Relaxed structures from a DFT study of the aqueous cleavage of the Si-N bond of Si(NH2)2F-NHSiH3 (a cluster model of silicon nitride) by H2F3⁻; 3 further explicit waters

They can include metastable forms and fragments. Learned potentials proposed many of the starting structures.

The reactants' complex (4 F, 16 H, 3 N, 3 O and 2 Si atoms, charge -1, singlet), relaxed in B3LYP-D4 in a continuum of water:
28
pbc="F F F"
N -0.67 -0.978 -0.84
Si 0.982 -1.32 -0.19
N 2.075 -1.942 -1.295
F 0.617 -2.535 0.817
N 1.495 0.094 0.55
Si 3.097 0.638 0.962
F -2.376 -0.047 0.963
F -0.335 3.016 -1.263
F -0.995 1.175 -2.478
O -1.539 -1.656 2.888
O -0.659 1.961 1.282
O -3.499 1.017 -1.251
H -1.358 -0.673 -0.087
H -0.689 -0.199 -1.545
H 2.587 -1.348 -1.944
H 2.074 -2.919 -1.582
H 0.747 0.751 0.841
H 3.023 1.4 2.231
H 3.986 -0.537 1.122
H 3.672 1.523 -0.084
H -2.682 1.106 -1.783
H -0.627 2.17 -1.845
H -0.833 -2.161 2.457
H -1.871 -1.048 2.18
H -1.083 -1.8 -1.298
H -1.356 1.266 1.183
H -0.61 2.401 0.409
H -3.174 0.642 -0.399

The products' complex (4 F, 16 H, 3 N, 3 O and 2 Si atoms, charge -1, singlet), relaxed in B3LYP-D4 in a continuum of water:
28
pbc="F F F"
N 0.11 -1.668 0.846
Si 1.321 -0.704 1.57
N 0.834 0.788 0.465
F 2.845 -0.567 0.949
N -2.063 1.516 0.458
Si -3.136 0.738 1.571
F 1.835 -1.966 2.561
F 1.047 0.279 -2.298
F 1.099 0.269 2.874
O -1.571 0.285 -2.287
O 3.595 0.619 -1.67
O 1.24 -2.329 -1.837
H -0.662 -1.269 0.318
H -0.148 -2.558 1.266
H 0.937 0.595 -0.552
H 1.415 1.607 0.666
H -2.057 2.538 0.458
H -4.583 1.035 1.372
H -2.949 -0.727 1.432
H -2.781 1.165 2.948
H 2.657 0.516 -1.973
H -0.156 1.083 0.604
H -0.578 0.304 -2.342
H -1.876 0.707 -3.103
H 3.58 0.247 -0.773
H -2.06 1.178 -0.513
H 0.917 -2.307 -0.913
H 1.19 -1.374 -2.095

An intermediate (4 F, 16 H, 3 N, 3 O and 2 Si atoms, charge -1, singlet), relaxed in B3LYP-D4 in a continuum of water:
28
pbc="F F F"
N -1.189 1.387 0.744
Si -0.864 -0.323 1.335
N -1.257 -0.92 -0.459
F -0.647 0.265 2.911
N 0.696 -1.009 1.3
Si 1.921 -0.883 2.522
F -3.1 1.103 -1.02
F -2.232 -1.096 1.8
F 0.615 0.004 -2.317
O 1.936 -2.032 -1.344
O -1.593 1.323 -3.181
O 1.156 2.013 -0.773
H -1.36 2.046 1.509
H -2.011 1.415 0.063
H -0.543 -0.632 -1.16
H -2.15 -0.506 -0.781
H 2.861 -1.771 -1.222
H 1.533 -1.533 3.799
H 2.294 0.523 2.823
H 3.122 -1.577 1.991
H -1.342 -1.939 -0.512
H 1.016 -1.465 0.439
H -0.352 1.735 0.219
H 1.5 -1.245 -1.766
H -0.775 0.843 -2.919
H -2.182 1.258 -2.385
H 1.921 1.778 -0.228
H 1.025 1.236 -1.388

An intermediate (4 F, 16 H, 3 N, 3 O and 2 Si atoms, charge -1, singlet), relaxed in B3LYP-D4 in a continuum of water:
28
pbc="F F F"
N -0.64 -2.512 0.093
Si -0.361 -0.878 1.073
N -0.209 0.746 2.124
F -2.068 -0.713 1.169
N -0.497 0.179 -0.575
Si -1.916 1.234 -0.851
F 2.223 0.929 -0.701
F -0.37 -1.772 2.511
F -0.308 -1.714 -2.477
O 2.111 -0.69 -2.838
O 1.279 2.863 0.719
O 1.33 -1.007 0.912
H 0.039 -3.218 0.393
H -1.571 -2.907 0.251
H -1.114 1.1 2.447
H 0.281 1.533 1.659
H 0.39 0.702 -0.691
H -2.186 2.042 0.355
H -3.07 0.393 -1.221
H -1.576 2.136 -1.977
H 0.335 0.536 2.966
H -0.457 -0.504 -1.379
H -0.519 -2.388 -0.938
H 2.185 -0.074 -2.071
H 1.742 2.178 0.158
H 1.967 3.242 1.285
H 1.216 -1.103 -2.734
H 1.763 -0.333 0.34

An intermediate (4 F, 16 H, 3 N, 3 O and 2 Si atoms, charge -1, singlet), relaxed in B3LYP-D4 in a continuum of water:
28
pbc="F F F"
N 1.056 -1.352 1.246
Si 1.244 -0.072 0.095
N -0.286 0.348 -0.897
F 1.605 -1.205 -1.153
N 2.634 0.863 -0.308
Si 3.791 0.547 -1.55
F 0.729 1.086 1.277
F -2.378 -1.531 -1.179
F -3.978 0.114 -1.31
O -2.599 2.05 0.113
O -1.747 -1.921 1.419
O -1.794 0.682 2.42
H 1.147 -1.122 2.233
H 1.509 -2.241 1.043
H -0.871 1.102 -0.503
H -0.022 0.639 -1.845
H 2.785 1.707 0.242
H 3.199 0.535 -2.914
H 4.514 -0.738 -1.369
H 4.794 1.645 -1.5
H -0.927 -0.461 -1.023
H -3.241 -0.671 -1.261
H -3.153 1.417 -0.388
H -2.425 1.601 0.971
H -2.055 -1.844 0.488
H -0.765 -1.812 1.348
H -0.867 0.886 2.191
H -1.898 -0.251 2.115

An intermediate (4 F, 16 H, 3 N, 3 O and 2 Si atoms, charge -1, singlet), relaxed in B3LYP-D4 in a continuum of water:
28
pbc="F F F"
N -1.699 1.503 0.788
Si -0.378 0.088 1.016
N -1.119 -0.81 -0.523
F 0.263 1.034 2.27
N 0.879 -1.193 1.202
Si 2.218 -1.072 2.284
F -3.081 0.805 -1.447
F -1.528 -0.683 1.995
F 0.936 0.428 -2.429
O 2.215 -1.715 -1.319
O -1.421 1.452 -3.377
O 0.648 1.096 -0.171
H -2.303 1.56 1.613
H -2.322 1.373 -0.042
H -0.44 -0.925 -1.282
H -1.947 -0.32 -0.939
H 1.787 -1.548 -0.443
H 1.878 -0.972 3.732
H 3.042 0.113 1.935
H 3.061 -2.289 2.127
H -1.424 -1.751 -0.26
H 0.474 -2.133 1.203
H -1.249 2.416 0.687
H 1.848 -0.996 -1.875
H -0.566 1.078 -3.073
H -2.065 1.221 -2.656
H 1.48 1.432 0.197
H 0.814 0.806 -1.212

An intermediate (4 F, 16 H, 3 N, 3 O and 2 Si atoms, charge -1, singlet), relaxed in B3LYP-D4 in a continuum of water:
28
pbc="F F F"
N 0.361 0.233 1.455
Si 0.316 -1.131 -0.014
N 0.551 0.366 -1.268
F -1.383 -0.786 -0.068
N 0.114 -2.439 1.187
Si 1.337 -3.293 2.018
F 0.179 4.135 -1.72
F 2.026 -1.162 0.145
F 0.091 2.854 0.203
O -2.393 1.781 -0.128
O -1.963 2.618 -2.802
O 0.284 -2.11 -1.449
H -0.435 0.081 2.078
H 0.333 1.224 1.174
H 1.463 0.301 -1.727
H -0.154 0.323 -2.007
H 0.158 3.573 -0.833
H 0.692 -4.304 2.903
H 2.192 -2.434 2.888
H 2.281 -4.029 1.128
H 0.484 1.306 -0.855
H -0.844 -2.699 1.408
H 1.204 0.106 2.02
H -2.15 0.834 -0.103
H -1.205 3.196 -2.59
H -2.219 2.261 -1.923
H -1.55 2.238 0.087
H 0.228 -3.044 -1.209
